Relaxed crystal structures

NaPN2 (I-42d), relaxed in r2SCANh:
{"group": "I-42d", "cell": {"a": 4.945, "c": 6.972}, "sites": [["Na", "4a", 0, 0, 0], ["P", "4b", 0, 0, 0.5], ["N", "8d", 0.3744, 0.25, 0.125]]}

ScBN2 (I-42d), relaxed in r2SCANh:
{"group": "I-42d", "cell": {"a": 4.775, "c": 5.99}, "sites": [["Sc", "4a", 0, 0, 0], ["B", "4b", 0, 0, 0.5], ["N", "8d", 0.3443, 0.25, 0.125]]}

ZnCN2 (I-42d), relaxed in r2SCANh:
{"group": "I-42d", "cell": {"a": 4.252, "c": 6.716}, "sites": [["Zn", "4a", 0, 0, 0], ["C", "4b", 0, 0, 0.5], ["N", "8d", 0.3468, 0.25, 0.125]]}

MgCN2 (I-42d), relaxed in r2SCANh:
{"group": "I-42d", "cell": {"a": 4.452, "c": 6.09}, "sites": [["Mg", "4a", 0, 0, 0], ["C", "4b", 0, 0, 0.5], ["N", "8d", 0.3518, 0.25, 0.125]]}

MgCN2 (I-4m2), relaxed in r2SCANh:
{"group": "I-4m2", "cell": {"a": 3.432, "c": 9.414}, "sites": [["Mg", "2a", 0, 0, 0], ["C", "2c", 0, 0.5, 0.25], ["N", "4f", 0, 0.5, 0.1205]]}

B2PN (I-42d), relaxed in r2SCANh:
{"group": "I-42d", "cell": {"a": 4.108, "c": 8.101}, "sites": [["P", "4a", 0, 0, 0], ["N", "4b", 0, 0, 0.5], ["B", "8d", 0.3109, 0.25, 0.125]]}

MoSiN2 (I-42d), relaxed in r2SCANh:
{"group": "I-42d", "cell": {"a": 4.726, "c": 7.867}, "sites": [["Mo", "4a", 0, 0, 0], ["Si", "4b", 0, 0, 0.5], ["N", "8d", 0.3292, 0.25, 0.125]]}

MoSiN2 (I-42d), no spin, relaxed in r2SCANh:
{"group": "I-42d", "cell": {"a": 4.591, "c": 8.04}, "sites": [["Mo", "4a", 0, 0, 0], ["Si", "4b", 0, 0, 0.5], ["N", "8d", 0.3212, 0.25, 0.125]]}
